Relaxed surfaces of SiMn3Os4 (Im-3m)

Miller indices refer to the conventional cell with roughly a = 6.0 Å. A slab's termination, or an adsorbate's site, needn't be the most stable one. Unless it was free, the lattice is the bulk crystal's, which may come from another functional.

A (110) slab (9 Mn, 12 Os and 3 Si atoms, net moment 27.5 μB), relaxed in r2SCAN with the first 8 atoms held:
24
Lattice="5.1528 0 0 -1.7176 4.8581 0 0 0 24.8981" pbc="T T F"
Mn 0 0 11.397
Os 2.576 0 11.397
Os -0.859 2.429 11.397
Si 1.718 2.429 11.397
Os 0.859 1.215 13.501
Mn 3.435 1.215 13.501
Mn 0 3.644 13.501
Os 2.576 3.644 13.501
Mn 1.718 2.429 7.001
Si 0 0 7.25
Os 2.576 0 7.296
Os -0.859 2.429 7.296
Os 0.863 1.22 9.319
Mn 3.436 1.214 9.277
Mn -0.001 3.644 9.277
Os 2.573 3.638 9.319
Si 0 0 15.413
Os 2.576 0 15.624
Os -0.859 2.429 15.624
Mn 1.718 2.429 15.655
Os 0.702 0.992 17.514
Os 2.733 3.866 17.514
Mn 3.202 1.379 17.98
Mn 0.233 3.479 17.98

A (211) slab (15 Mn, 20 Os and 5 Si atoms, net moment 45.7 μB), relaxed in r2SCAN:
40
Lattice="5.1528 0 0 0 8.4145 0 0 0 26.5252" pbc="T T F"
Mn 4.912 2.149 7.088
Os 2.357 1.935 7.465
Mn 3.333 4.265 8.218
Os 0.868 0.111 8.495
Si 3.498 8.351 8.508
Os 0.746 4.111 8.58
Mn 1.803 6.321 9.421
Os 4.37 6.284 9.606
Mn 1.68 2.117 9.717
Os 4.232 2.118 9.665
Mn 5.127 0.013 10.824
Os 2.602 4.238 10.831
Si 0.003 4.204 10.898
Os 2.559 8.411 10.875
Mn 3.426 2.115 12.036
Os 0.874 6.328 12.028
Mn 3.451 6.321 12.029
Os 0.846 2.111 12.087
Os 4.294 0.012 13.263
Mn 1.718 4.236 13.263
Os 4.294 4.217 13.263
Si 1.718 8.402 13.263
Os 2.589 2.111 14.439
Mn 0.009 2.115 14.489
Os 2.561 6.328 14.497
Mn 5.137 6.321 14.496
Si 3.432 4.204 15.627
Os 0.876 8.411 15.65
Mn 3.461 0.013 15.702
Os 0.833 4.238 15.694
Mn 1.755 2.117 16.808
Os 4.356 2.118 16.86
Os 4.217 6.284 16.92
Mn 1.632 6.321 17.104
Os 2.689 4.111 17.945
Os 2.568 0.111 18.03
Si 5.09 8.351 18.018
Mn 0.102 4.265 18.308
Os 1.078 1.935 19.06
Mn 3.676 2.149 19.437

A (100) slab (12 Mn, 16 Os and 4 Si atoms, net moment 38.1 μB), relaxed in r2SCAN with the first 16 atoms held:
32
Lattice="5.9499 0 0 0 5.9499 0 0 0 24.7924" pbc="T T F"
Os 1.487 1.487 10.165
Os 4.462 1.487 10.165
Os 1.487 4.462 10.165
Os 4.462 4.462 10.165
Si 0 0 11.652
Mn 2.975 0 11.652
Mn 0 2.975 11.652
Mn 2.975 2.975 11.652
Os 1.487 1.487 13.14
Os 4.462 1.487 13.14
Os 1.487 4.462 13.14
Os 4.462 4.462 13.14
Mn 0 0 14.627
Mn 2.975 0 14.627
Mn 0 2.975 14.627
Si 2.975 2.975 14.627
Os 1.585 1.585 7.357
Os 4.365 1.585 7.357
Os 1.585 4.365 7.357
Os 4.365 4.365 7.357
Mn 0 0 8.501
Mn 2.975 0 8.649
Mn 0 2.975 8.649
Si 2.975 2.975 8.8
Os 1.51 1.51 16.11
Os 4.44 1.51 16.11
Os 1.51 4.44 16.11
Os 4.44 4.44 16.11
Si 0 0 17.264
Mn 2.975 0 17.68
Mn 0 2.975 17.68
Mn 2.975 2.975 17.735

A (321) slab (21 Mn, 28 Os and 7 Si atoms, net moment 65.7 μB), relaxed in r2SCAN with the first 20 atoms held:
56
Lattice="5.1528 0 0 -1.7176 12.8533 0 0 0 25.5113" pbc="T T F"
Mn 1.718 0.918 11.165
Os 4.294 0.918 11.165
Os 0.859 7.345 11.165
Si 3.435 7.345 11.165
Mn 1.718 5.05 11.961
Os 4.294 5.05 11.961
Os 0.859 11.476 11.961
Mn 3.435 11.476 11.961
Si 0 2.754 12.756
Os 2.576 2.754 12.756
Os -0.859 9.181 12.756
Mn 1.718 9.181 12.756
Os 0.859 0.459 13.551
Mn 3.435 0.459 13.551
Mn 0 6.886 13.551
Os 2.576 6.886 13.551
Os 0.859 4.59 14.346
Mn 3.435 4.59 14.346
Si 0 11.017 14.346
Os 2.576 11.017 14.346
Mn -0.425 12.412 6.975
Os 2.198 12.359 7.51
Mn 3.488 9.96 7.85
Os 4.24 3.656 8.135
Os 0.891 10.294 8.098
Si 1.664 3.648 8.164
Mn 1.624 7.826 8.568
Mn 0.095 1.428 8.675
Os 2.631 1.351 8.778
Os -0.949 7.741 8.962
Mn 0.139 5.512 9.44
Os 2.663 5.52 9.588
Os -0.876 11.939 9.586
Si 1.729 11.921 9.772
Mn -0.019 9.625 10.338
Os 0.834 3.198 10.445
Mn 3.417 3.208 10.364
Os 2.562 9.627 10.375
Os 4.32 2.302 15.108
Os 0.875 8.742 15.117
Mn 3.455 8.756 15.108
Mn 1.747 2.301 15.152
Si 1.596 6.387 15.942
Os 4.198 6.429 15.938
Mn -1.696 12.836 15.884
Os 0.884 12.84 15.889
Os 2.604 4.142 16.622
Os -0.833 10.558 16.717
Mn 0.021 4.186 16.908
Mn 1.738 10.528 16.902
Os 2.745 8.163 17.29
Os 0.848 1.758 17.419
Si 3.365 1.91 17.445
Mn 0.178 8.245 17.627
Os 2.742 12.643 18.122
Mn 0.184 12.342 18.416
